Relaxed structures: P212121 BeO2H2(001) on P213 RuSi(110)

3 cells of BeO2H2(001) on 2 of RuSi(110), with [010] along [001]; the film is strained by +3.0% and +0.0% in the plane and −1.0% along its normal. The learned potential PET-MAD placed the film on the substrate, for up to three pairs of terminations. DFT then relaxed up to 6 Å on each side of the interface, with the rest of the substrate held and the rest of the film rigid, and the same atoms of each slab alone.

The interface (30 Be, 60 H, 60 O, 56 Ru and 56 Si atoms), relaxed in r2SCAN+rVV10:
262
Lattice="4.7012 0 0 0 13.2969 0 0 0 56" pbc="T T F"
Si 2.843 3.233 7.505
Si 2.843 9.882 7.505
Ru 0.525 2.634 8.028
Ru 0.525 9.282 8.028
Si 1.895 0.644 8.177
Si 1.895 7.293 8.177
Ru 4.219 0.105 8.775
Ru 4.219 6.753 8.775
Ru 1.905 4.997 8.9
Ru 1.905 11.646 8.9
Si 4.315 4.452 9.442
Si 4.315 11.101 9.442
Ru 2.921 2.418 9.715
Ru 2.921 9.067 9.715
Si 0.439 1.733 10.243
Si 0.439 8.382 10.243
Si 2.789 6.608 10.691
Si 2.789 13.257 10.691
Si 1.956 3.952 11.284
Ru 0.545 5.855 11.287
Si 1.956 10.601 11.284
Ru 0.545 12.504 11.287
Ru 4.146 3.335 12.099
Ru 4.146 9.983 12.099
Ru 1.799 1.663 12.174
Ru 1.799 8.311 12.174
Si 4.288 1.078 12.946
Ru 2.915 5.785 12.946
Si 4.288 7.727 12.946
Ru 2.915 12.434 12.946
Si 0.413 4.986 13.53
Si 0.413 11.635 13.53
Si 2.763 3.324 14.024
Si 2.763 9.973 14.024
Si 1.938 0.584 14.608
Ru 0.565 2.526 14.608
Si 1.938 7.232 14.608
Ru 0.565 9.174 14.608
Ru 4.136 0 15.407
Ru 4.136 6.649 15.407
Ru 1.786 4.986 15.472
Ru 1.786 11.635 15.472
Ru 2.915 2.461 16.27
Si 4.288 4.403 16.27
Ru 2.915 9.109 16.27
Si 4.288 11.051 16.27
Si 0.413 1.662 16.854
Si 0.413 8.311 16.854
Si 2.763 0 17.349
Si 2.763 6.649 17.349
Si 1.938 3.908 17.932
Ru 0.565 5.85 17.932
Si 1.938 10.556 17.932
Ru 0.565 12.498 17.932
Ru 4.136 3.324 18.731
Ru 4.136 9.973 18.731
Ru 1.786 1.662 18.796
Ru 1.786 8.311 18.796
Si 4.288 1.078 19.595
Ru 2.915 5.785 19.595
Si 4.288 7.727 19.595
Ru 2.915 12.434 19.595
Si 0.413 4.986 20.178
Si 0.413 11.635 20.178
Si 2.763 3.324 20.673
Si 2.763 9.973 20.673
Si 1.938 0.584 21.257
Ru 0.565 2.526 21.257
Si 1.938 7.232 21.257
Ru 0.565 9.174 21.257
Ru 4.136 0 22.055
Ru 1.786 4.986 22.12
Ru 4.136 6.649 22.055
Ru 1.786 11.635 22.12
Ru 2.915 2.461 22.919
Si 4.288 4.403 22.919
Ru 2.915 9.109 22.919
Si 4.288 11.051 22.919
Si 0.413 1.662 23.502
Si 0.413 8.311 23.502
Si 2.763 0 23.997
Si 2.763 6.649 23.997
Si 1.938 3.908 24.581
Ru 0.565 5.85 24.581
Si 1.938 10.556 24.581
Ru 0.565 12.498 24.581
Ru 4.152 9.977 25.346
Ru 1.797 1.659 25.408
Ru 4.141 3.338 25.353
Ru 1.799 8.301 25.422
Si 4.312 1.046 26.238
Si 4.307 7.681 26.246
Ru 2.903 12.426 26.217
Ru 2.898 5.773 26.272
Si 0.441 11.669 26.834
Si 0.451 5.028 26.877
Si 2.755 9.954 27.237
Si 2.804 3.322 27.308
Ru 0.603 2.566 27.792
Ru 0.572 9.164 27.83
Si 1.978 0.573 28.034
Si 1.971 7.184 28.108
Ru 4.258 0.011 28.585
Ru 4.248 6.607 28.676
Ru 1.863 11.591 28.741
Ru 1.848 4.908 28.837
Si 4.222 11.054 29.24
Si 4.25 4.326 29.369
Ru 2.944 2.407 29.496
Ru 2.945 9.122 29.461
Si 0.558 1.737 30.02
Si 0.306 8.334 30.013
H 0.858 12.46 30.784
O 1.578 11.862 31.089
O 1.573 4.867 31.18
O 1.439 9.089 31.235
H 1.391 10.094 31.247
H 1.82 5.797 31.281
H 3.465 0.939 31.518
Be 2.711 3.944 31.834
H 4.033 10.011 31.92
Be 2.709 8.439 32.001
H 4.688 4.945 32.084
Be 2.439 12.519 32.188
O 3.283 0.481 32.372
O 3.831 4.847 32.545
O 3.62 9.526 32.649
H 1.359 2.595 32.921
O 2.397 7.201 32.896
O 2.28 2.895 32.997
H 1.462 7.01 33.105
O 2.267 11.726 33.521
Be 3.127 1.607 33.593
Be 3.332 5.97 33.58
H 1.33 11.431 33.6
Be 3.213 10.468 33.885
H 2.134 4.322 34.239
O 4.532 2.109 34.27
O 4.642 6.621 34.293
H 2.163 13.183 34.441
H 4.504 3.054 34.489
H 2.136 8.652 34.462
O 4.59 11.051 34.459
O 2.252 5.215 34.624
O 2.224 0.819 34.722
H 4.529 7.511 34.671
O 2.236 9.542 34.829
H 4.533 11.95 34.851
Be 0.833 1.348 35.349
Be 0.872 5.74 35.351
Be 0.849 10.159 35.441
H 3.711 4.686 35.742
H 3.713 0.321 35.803
H 3.701 9.133 35.834
O 4.651 0.073 35.914
O 4.651 4.505 35.914
O 4.651 8.938 35.914
O 1.283 2.292 36.617
O 1.283 6.724 36.617
O 1.283 11.157 36.617
H 2.218 2.561 36.71
H 2.218 6.993 36.71
H 2.218 11.425 36.71
Be 0.369 3.53 37.154
Be 0.369 7.963 37.154
Be 0.369 12.395 37.154
H 1.484 0.848 37.731
H 1.484 5.281 37.731
H 1.484 9.713 37.731
O 3.69 2.989 37.812
O 3.69 7.422 37.812
O 3.69 11.854 37.812
H 3.704 2.093 38.202
O 1.349 4.413 38.158
H 3.704 6.525 38.202
O 1.349 8.845 38.158
H 3.704 10.957 38.202
O 1.349 13.277 38.158
Be 2.724 3.854 38.831
Be 2.724 8.286 38.831
Be 2.724 12.719 38.831
H 4.57 0.52 39.197
H 4.57 4.952 39.197
H 4.57 9.384 39.197
O 3.625 0.666 39.362
O 3.625 5.098 39.362
O 3.625 9.53 39.362
O 2.285 2.885 40.064
O 2.285 7.317 40.064
O 2.285 11.749 40.064
H 1.349 2.622 40.165
H 1.349 7.054 40.165
H 1.349 11.487 40.165
Be 3.2 1.647 40.595
Be 3.2 6.08 40.595
Be 3.2 10.512 40.595
H 2.092 4.329 41.167
H 2.092 8.761 41.167
H 2.092 13.194 41.167
O 4.573 2.192 41.264
O 4.573 6.624 41.264
O 4.573 11.056 41.264
O 2.221 0.762 41.599
O 2.221 5.194 41.599
O 2.221 9.627 41.599
H 4.556 3.088 41.655
H 4.556 7.52 41.655
H 4.556 11.952 41.655
Be 0.845 1.322 42.271
Be 0.845 5.754 42.271
Be 0.845 10.186 42.271
H 3.703 0.213 42.646
H 3.703 4.646 42.646
H 3.703 9.078 42.646
O 4.651 0.073 42.803
O 4.651 4.505 42.803
O 4.651 8.938 42.803
O 1.283 2.292 43.505
O 1.283 6.724 43.505
O 1.283 11.157 43.505
H 2.218 2.561 43.599
H 2.218 6.993 43.599
H 2.218 11.425 43.599
Be 0.38 3.533 44.035
Be 0.38 7.965 44.035
Be 0.38 12.398 44.035
H 1.43 0.858 44.728
O 3.695 2.974 44.684
H 1.43 5.291 44.728
O 3.695 7.407 44.684
H 1.43 9.723 44.728
O 3.695 11.839 44.684
H 3.765 2.042 44.941
H 3.765 6.474 44.941
H 3.765 10.907 44.941
O 1.348 4.38 45.064
O 1.348 8.813 45.064
O 1.348 13.245 45.064
Be 2.688 3.797 45.761
Be 2.688 8.229 45.761
Be 2.688 12.661 45.761
H 4.59 0.281 46.177
H 4.59 4.714 46.177
H 4.59 9.146 46.177
O 3.666 0.573 46.283
O 3.666 5.005 46.283
O 3.666 9.438 46.283
O 2.315 2.733 46.899
O 2.315 7.166 46.899
O 2.315 11.598 46.899
Be 3.518 1.826 47.193
Be 3.518 6.259 47.193
Be 3.518 10.691 47.193
H 1.409 2.574 47.284
H 1.409 7.007 47.284
H 1.409 11.439 47.284
O 0.013 2.259 48.001
O 0.013 6.691 48.001
O 0.013 11.124 48.001
H 4.56 3.037 48.539
H 4.56 7.469 48.539
H 4.56 11.901 48.539

The strained slab of P212121 BeO2H2(001) alone (30 Be, 60 H and 60 O atoms), relaxed in r2SCAN+rVV10:
150
Lattice="4.7012 0 0 0 13.2969 0 0 0 30.72" pbc="T T F"
H 1.38 0.802 6.508
H 1.38 5.234 6.507
H 1.38 9.666 6.508
O 1.228 0.027 7.053
O 1.228 4.459 7.053
O 1.227 8.891 7.053
H 4.527 0.353 7.778
H 4.527 4.785 7.779
H 4.528 9.217 7.778
Be 2.423 4.034 7.87
Be 2.423 8.466 7.869
Be 2.423 12.899 7.87
O 3.624 0.511 8.171
O 3.624 4.943 8.171
O 3.625 9.376 8.171
O 2.272 2.786 8.787
O 2.273 7.218 8.787
O 2.272 11.65 8.786
H 1.347 2.491 8.893
H 1.348 6.924 8.894
H 1.347 11.355 8.893
Be 3.258 1.577 9.308
Be 3.258 6.01 9.308
Be 3.258 10.442 9.308
O 4.596 2.16 10.005
O 4.596 6.593 10.006
O 4.596 11.025 10.005
H 2.168 4.25 10.117
H 2.168 8.682 10.117
H 2.168 13.114 10.117
H 4.525 3.071 10.347
H 4.526 7.504 10.347
H 4.525 11.935 10.346
O 2.244 0.748 10.381
O 2.244 5.18 10.381
O 2.244 9.613 10.382
Be 0.862 1.313 11.039
Be 0.863 5.745 11.039
Be 0.862 10.178 11.039
H 3.722 0.296 11.457
H 3.722 4.728 11.457
H 3.722 9.16 11.457
O 4.662 0.071 11.57
O 4.662 4.503 11.57
O 4.662 8.935 11.57
O 1.294 2.29 12.272
O 1.294 6.722 12.272
O 1.294 11.154 12.272
H 2.229 2.558 12.366
H 2.229 6.99 12.366
H 2.229 11.423 12.366
Be 0.38 3.528 12.809
Be 0.38 7.96 12.809
Be 0.38 12.393 12.809
H 1.495 0.846 13.387
H 1.495 5.278 13.387
H 1.495 9.711 13.387
O 3.701 2.987 13.467
O 3.701 7.419 13.467
O 3.701 11.852 13.467
O 1.36 4.41 13.813
O 1.36 8.843 13.813
O 1.36 13.275 13.813
H 3.715 2.091 13.857
H 3.715 6.523 13.857
H 3.715 10.955 13.857
Be 2.735 3.852 14.486
Be 2.735 8.284 14.486
Be 2.735 12.716 14.486
H 4.581 0.517 14.852
H 4.581 4.949 14.852
H 4.581 9.382 14.852
O 3.636 0.663 15.018
O 3.636 5.096 15.018
O 3.636 9.528 15.018
O 2.296 2.882 15.719
O 2.296 7.315 15.719
O 2.296 11.747 15.719
H 1.36 2.62 15.82
H 1.36 7.052 15.82
H 1.36 11.484 15.82
Be 3.211 1.645 16.25
Be 3.211 6.077 16.25
Be 3.211 10.509 16.25
H 2.103 4.327 16.822
H 2.103 8.759 16.822
H 2.103 13.191 16.822
O 4.584 2.189 16.919
O 4.584 6.621 16.919
O 4.584 11.054 16.919
O 2.232 0.76 17.254
H 4.566 3.085 17.31
O 2.232 5.192 17.254
H 4.566 7.518 17.31
O 2.232 9.624 17.254
H 4.566 11.95 17.31
Be 0.856 1.319 17.927
Be 0.856 5.752 17.927
Be 0.856 10.184 17.927
H 3.714 0.211 18.302
H 3.714 4.643 18.302
H 3.714 9.075 18.302
O 4.662 0.071 18.458
O 4.662 4.503 18.458
O 4.662 8.935 18.458
O 1.294 2.29 19.16
O 1.294 6.722 19.16
O 1.294 11.154 19.16
H 2.229 2.558 19.254
H 2.229 6.99 19.254
H 2.229 11.423 19.254
Be 0.391 3.531 19.691
Be 0.391 7.963 19.691
Be 0.391 12.395 19.691
O 3.705 2.972 20.34
O 3.705 7.404 20.34
O 3.705 11.837 20.34
H 1.441 0.856 20.383
H 1.441 5.288 20.383
H 1.441 9.721 20.383
H 3.776 2.04 20.597
H 3.776 6.472 20.597
H 3.776 10.904 20.597
O 1.359 4.378 20.72
O 1.359 8.81 20.72
O 1.359 13.242 20.72
Be 2.698 3.794 21.417
Be 2.698 8.226 21.417
Be 2.698 12.659 21.417
H 4.601 0.279 21.832
H 4.601 4.711 21.832
H 4.601 9.143 21.832
O 3.676 0.571 21.939
O 3.676 5.003 21.939
O 3.676 9.435 21.939
O 2.326 2.731 22.555
O 2.326 7.163 22.555
O 2.326 11.596 22.555
Be 3.529 1.824 22.848
Be 3.529 6.256 22.848
Be 3.529 10.688 22.848
H 1.42 2.572 22.939
H 1.42 7.004 22.939
H 1.42 11.437 22.939
O 0.024 2.257 23.656
O 0.024 6.689 23.656
O 0.024 11.121 23.656
H 4.571 3.034 24.194
H 4.571 7.467 24.194
H 4.571 11.899 24.194

The interface (30 Be, 60 H, 60 O, 56 Ru and 56 Si atoms), relaxed in r2SCAN+rVV10:
262
Lattice="4.7012 0 0 0 13.2969 0 0 0 53.76" pbc="T T F"
Si 2.843 3.233 6.543
Si 2.843 9.882 6.543
Ru 0.525 2.634 7.066
Ru 0.525 9.282 7.066
Si 1.895 0.644 7.215
Si 1.895 7.293 7.215
Ru 4.219 0.105 7.813
Ru 4.219 6.753 7.813
Ru 1.905 4.997 7.938
Ru 1.905 11.646 7.938
Si 4.315 4.452 8.48
Si 4.315 11.101 8.48
Ru 2.921 2.418 8.754
Ru 2.921 9.067 8.754
Si 0.439 1.733 9.281
Si 0.439 8.382 9.281
Si 2.789 6.608 9.73
Si 2.789 13.257 9.73
Si 1.956 3.952 10.322
Ru 0.545 5.855 10.325
Si 1.956 10.601 10.322
Ru 0.545 12.504 10.325
Ru 4.146 3.335 11.137
Ru 4.146 9.983 11.137
Ru 1.799 1.663 11.212
Ru 1.799 8.311 11.212
Si 4.288 1.078 11.984
Ru 2.915 5.785 11.984
Si 4.288 7.727 11.984
Ru 2.915 12.434 11.984
Si 0.413 4.986 12.568
Si 0.413 11.635 12.568
Si 2.763 3.324 13.063
Si 2.763 9.973 13.063
Si 1.938 0.584 13.646
Ru 0.565 2.526 13.646
Si 1.938 7.232 13.646
Ru 0.565 9.174 13.646
Ru 4.136 0 14.445
Ru 4.136 6.649 14.445
Ru 1.786 4.986 14.51
Ru 1.786 11.635 14.51
Ru 2.915 2.461 15.309
Si 4.288 4.403 15.309
Ru 2.915 9.109 15.309
Si 4.288 11.051 15.309
Si 0.413 1.662 15.892
Si 0.413 8.311 15.892
Si 2.763 0 16.387
Si 2.763 6.649 16.387
Si 1.938 3.908 16.971
Ru 0.565 5.85 16.971
Si 1.938 10.556 16.971
Ru 0.565 12.498 16.971
Ru 1.786 1.662 17.834
Ru 4.136 3.324 17.769
Ru 1.786 8.311 17.834
Ru 4.136 9.973 17.769
Si 4.288 1.078 18.633
Ru 2.915 5.785 18.633
Si 4.288 7.727 18.633
Ru 2.915 12.434 18.633
Si 0.413 4.986 19.216
Si 0.413 11.635 19.216
Si 2.763 3.324 19.711
Si 2.763 9.973 19.711
Si 1.938 0.584 20.295
Ru 0.565 2.526 20.295
Si 1.938 7.232 20.295
Ru 0.565 9.174 20.295
Ru 4.136 0 21.094
Ru 4.136 6.649 21.094
Ru 1.786 4.986 21.158
Ru 1.786 11.635 21.158
Ru 2.915 2.461 21.957
Si 4.288 4.403 21.957
Ru 2.915 9.109 21.957
Si 4.288 11.051 21.957
Si 0.413 1.662 22.541
Si 0.413 8.311 22.541
Si 2.763 0 23.035
Si 2.763 6.649 23.035
Si 1.938 3.908 23.619
Ru 0.565 5.85 23.619
Si 1.938 10.556 23.619
Ru 0.565 12.498 23.619
Ru 1.807 1.653 24.434
Ru 4.148 3.332 24.356
Ru 4.13 9.968 24.412
Ru 1.793 8.306 24.468
Si 4.308 1.04 25.244
Ru 2.891 5.775 25.269
Si 4.312 7.674 25.281
Ru 2.921 12.438 25.284
Si 0.43 4.993 25.889
Si 0.439 11.637 25.877
Si 2.807 3.301 26.303
Si 2.796 9.857 26.401
Ru 0.586 2.547 26.78
Ru 0.542 9.184 26.889
Si 1.95 0.535 27.104
Si 1.958 7.183 27.138
Ru 4.223 6.571 27.624
Ru 4.253 13.282 27.65
Ru 1.855 4.89 27.8
Ru 1.855 11.537 27.771
Si 4.242 4.313 28.409
Si 4.261 11.021 28.376
Ru 2.888 2.361 28.451
Ru 2.882 9 28.697
Si 0.52 1.838 29.017
Si 0.434 8.172 29.041
H 2.467 0.252 30.163
H 1.224 5.451 30.587
O 2.147 5.176 30.676
O 2.358 9.731 30.735
H 1.436 10.042 30.726
O 2.272 0.518 31.073
Be 2.937 6.231 31.436
Be 3.029 1.781 31.538
H 2.122 3.742 31.577
H 2.092 8.223 31.614
Be 3.149 10.698 31.628
H 0.25 0.856 31.659
H 2.256 12.638 31.841
O 4.511 1.667 31.951
O 4.384 5.989 31.966
O 4.628 10.411 31.96
O 2.115 7.39 32.136
O 2.211 2.958 32.187
H 4.528 5.056 32.23
H 0 9.479 32.263
O 2.304 11.744 32.37
Be 0.826 2.473 32.919
Be 0.742 6.871 32.885
Be 0.88 11.304 33
H 3.692 3.522 33.298
H 3.655 7.965 33.32
H 3.756 12.408 33.284
O 4.603 8.135 33.443
O 4.635 3.712 33.45
O 4.696 12.52 33.501
O 1.246 5.918 34.114
O 1.278 1.505 34.156
H 2.187 5.691 34.217
O 1.276 10.303 34.207
H 2.213 1.259 34.277
H 2.215 10.087 34.347
Be 0.361 0.247 34.68
Be 0.35 4.673 34.694
Be 0.348 9.097 34.713
H 1.464 2.924 35.282
H 1.464 7.356 35.282
H 1.464 11.788 35.282
O 3.671 0.783 35.363
O 3.671 5.215 35.363
O 3.671 9.647 35.363
O 1.329 3.792 35.708
O 1.329 8.224 35.708
O 1.329 12.656 35.708
H 3.685 1.679 35.753
H 3.685 6.112 35.753
H 3.685 10.544 35.753
Be 2.704 4.35 36.382
Be 2.704 8.783 36.382
Be 2.704 13.215 36.382
H 4.551 3.252 36.747
H 4.551 7.685 36.747
H 4.551 12.117 36.747
O 3.606 3.106 36.913
O 3.606 7.539 36.913
O 3.606 11.971 36.913
O 2.265 0.887 37.614
O 2.265 5.319 37.614
O 2.265 9.752 37.614
H 1.33 1.15 37.715
H 1.33 5.582 37.715
H 1.33 10.015 37.715
Be 3.18 2.125 38.145
Be 3.18 6.557 38.145
Be 3.18 10.989 38.145
H 2.073 3.875 38.717
H 2.073 8.308 38.717
H 2.073 12.74 38.717
O 4.554 1.581 38.815
O 4.554 6.013 38.815
O 4.554 10.445 38.815
O 2.201 3.01 39.149
O 2.201 7.442 39.149
O 2.201 11.875 39.149
H 4.536 0.684 39.206
H 4.536 5.117 39.206
H 4.536 9.549 39.206
Be 0.825 2.45 39.822
Be 0.825 6.883 39.822
Be 0.825 11.315 39.822
H 3.684 3.559 40.197
H 3.684 7.991 40.197
H 3.684 12.423 40.197
O 4.631 3.699 40.353
O 4.631 8.131 40.353
O 4.631 12.563 40.353
H 2.198 1.212 41.149
O 1.264 1.48 41.056
H 2.198 5.644 41.149
O 1.264 5.912 41.056
H 2.198 10.076 41.149
O 1.264 10.345 41.056
Be 0.35 0.242 41.593
Be 0.35 4.674 41.593
Be 0.35 9.106 41.593
H 1.464 2.924 42.17
H 1.464 7.356 42.17
H 1.464 11.788 42.17
O 3.671 0.783 42.251
O 3.671 5.215 42.251
O 3.671 9.647 42.251
H 3.685 1.679 42.641
O 1.329 3.792 42.596
H 3.685 6.112 42.641
O 1.329 8.224 42.596
H 3.685 10.544 42.641
O 1.329 12.656 42.596
Be 2.708 4.337 43.269
Be 2.708 8.769 43.269
Be 2.708 13.201 43.269
H 4.55 3.286 43.63
H 4.55 7.718 43.63
H 4.55 12.151 43.63
O 3.608 3.083 43.774
O 3.608 7.515 43.774
O 3.608 11.948 43.774
O 2.299 0.872 44.512
O 2.299 5.304 44.512
O 2.299 9.736 44.512
H 1.355 1.061 44.646
H 1.355 5.493 44.646
H 1.355 9.926 44.646
Be 3.17 2.128 45.03
Be 3.17 6.561 45.03
Be 3.17 10.993 45.03
O 4.551 1.661 45.746
H 2.317 3.945 45.745
O 4.551 6.093 45.746
H 2.317 8.378 45.745
O 4.551 10.525 45.746
H 2.317 12.81 45.745
O 2.15 3.009 45.963
O 2.15 7.442 45.963
O 2.15 11.874 45.963
H 4.543 0.816 46.307
H 4.543 5.248 46.307
H 4.543 9.681 46.307
Be 0.662 2.838 46.364
Be 0.662 7.271 46.364
Be 0.662 11.703 46.364
O 4.697 3.956 47.13
O 4.697 8.388 47.13
O 4.697 12.82 47.13
H 3.806 3.739 47.416
H 3.806 8.171 47.416
H 3.806 12.603 47.416

The strained slab of P212121 BeO2H2(001) alone (30 Be, 60 H and 60 O atoms), relaxed in r2SCAN+rVV10:
150
Lattice="4.7012 0 0 0 13.2969 0 0 0 30.72" pbc="T T F"
H 2.765 0.3 6.636
H 1.431 5.14 7.286
H 1.338 9.686 7.255
O 2.358 0.715 7.397
O 2.34 4.955 7.539
O 2.248 9.472 7.481
H 0.574 1.219 7.802
Be 3.17 1.749 8.181
Be 2.999 6.105 8.268
H 2.157 8.133 8.295
Be 2.918 10.572 8.27
H 2.07 12.613 8.342
O 4.691 1.768 8.352
H 2.309 3.672 8.382
O 4.484 5.937 8.671
O 4.4 10.385 8.671
O 2.088 11.764 8.844
H 4.655 5.004 8.917
O 2.177 7.292 8.853
H 4.572 9.451 8.909
O 2.354 2.833 8.959
Be 0.899 2.419 9.562
Be 0.8 6.832 9.592
Be 0.716 11.277 9.61
H 3.76 3.444 9.946
H 3.682 7.896 9.987
H 3.631 12.423 9.958
O 4.699 3.653 10.113
O 4.627 8.088 10.114
O 4.566 12.477 10.193
O 1.238 1.415 10.796
O 1.257 5.885 10.845
O 1.247 10.293 10.807
H 2.172 1.183 10.947
H 2.189 10.085 10.937
H 2.195 5.649 10.968
Be 0.32 0.191 11.35
Be 0.35 4.633 11.367
Be 0.34 9.067 11.366
H 1.45 2.885 11.948
H 1.45 7.317 11.948
H 1.45 11.75 11.948
O 3.656 0.744 12.029
O 3.656 5.176 12.029
O 3.656 9.608 12.029
H 3.67 1.64 12.419
O 1.315 3.753 12.374
H 3.67 6.073 12.419
O 1.315 8.185 12.374
H 3.67 10.505 12.419
O 1.315 12.617 12.374
Be 2.69 4.311 13.047
Be 2.69 8.744 13.047
Be 2.69 13.176 13.047
H 4.536 3.214 13.413
H 4.536 7.646 13.413
H 4.536 12.078 13.413
O 3.591 3.068 13.579
O 3.591 7.5 13.579
O 3.591 11.932 13.579
O 2.25 0.848 14.28
O 2.25 5.281 14.28
O 2.25 9.713 14.28
H 1.315 1.111 14.381
H 1.315 5.543 14.381
H 1.315 9.976 14.381
Be 3.166 2.086 14.811
Be 3.166 6.518 14.811
Be 3.166 10.951 14.811
H 2.058 3.837 15.383
H 2.058 8.269 15.383
H 2.058 12.701 15.383
O 4.539 1.542 15.481
O 4.539 5.974 15.481
O 4.539 10.406 15.481
O 2.186 2.971 15.815
O 2.186 7.404 15.815
O 2.186 11.836 15.815
H 4.521 0.646 15.871
H 4.521 5.078 15.871
H 4.521 9.51 15.871
Be 0.811 2.412 16.488
Be 0.811 6.844 16.488
Be 0.811 11.276 16.488
H 3.669 3.52 16.863
H 3.669 7.952 16.863
H 3.669 12.384 16.863
O 4.616 3.66 17.019
O 4.616 8.092 17.019
O 4.616 12.525 17.019
O 1.249 1.441 17.721
O 1.249 5.873 17.721
O 1.249 10.306 17.721
H 2.183 1.173 17.815
H 2.183 5.605 17.815
H 2.183 10.037 17.815
Be 0.335 0.203 18.259
Be 0.335 4.635 18.259
Be 0.335 9.068 18.259
H 1.45 2.885 18.836
H 1.45 7.317 18.836
H 1.45 11.75 18.836
O 3.656 0.744 18.917
O 3.656 5.176 18.917
O 3.656 9.608 18.917
H 3.67 1.64 19.307
O 1.315 3.753 19.262
H 3.67 6.073 19.307
O 1.315 8.185 19.262
H 3.67 10.505 19.307
O 1.315 12.617 19.262
Be 2.693 4.298 19.935
Be 2.693 8.73 19.935
Be 2.693 13.162 19.935
H 4.535 3.247 20.296
H 4.535 7.68 20.296
H 4.535 12.112 20.296
O 3.593 3.044 20.44
O 3.593 7.477 20.44
O 3.593 11.909 20.44
O 2.284 0.833 21.178
O 2.284 5.265 21.178
O 2.284 9.698 21.178
H 1.34 1.022 21.312
H 1.34 5.455 21.312
H 1.34 9.887 21.312
Be 3.155 2.09 21.696
Be 3.155 6.522 21.696
Be 3.155 10.954 21.696
O 4.537 1.622 22.412
H 2.303 3.907 22.41
O 4.537 6.054 22.412
H 2.303 8.339 22.41
O 4.537 10.486 22.412
H 2.303 12.771 22.41
O 2.135 2.97 22.629
O 2.135 7.403 22.629
O 2.135 11.835 22.629
H 4.528 0.777 22.973
Be 0.647 2.8 23.03
H 4.528 5.21 22.973
Be 0.647 7.232 23.03
H 4.528 9.642 22.973
Be 0.647 11.664 23.03
O 4.682 3.917 23.796
O 4.682 8.349 23.796
O 4.682 12.782 23.796
H 3.791 3.7 24.082
H 3.791 8.132 24.082
H 3.791 12.565 24.082
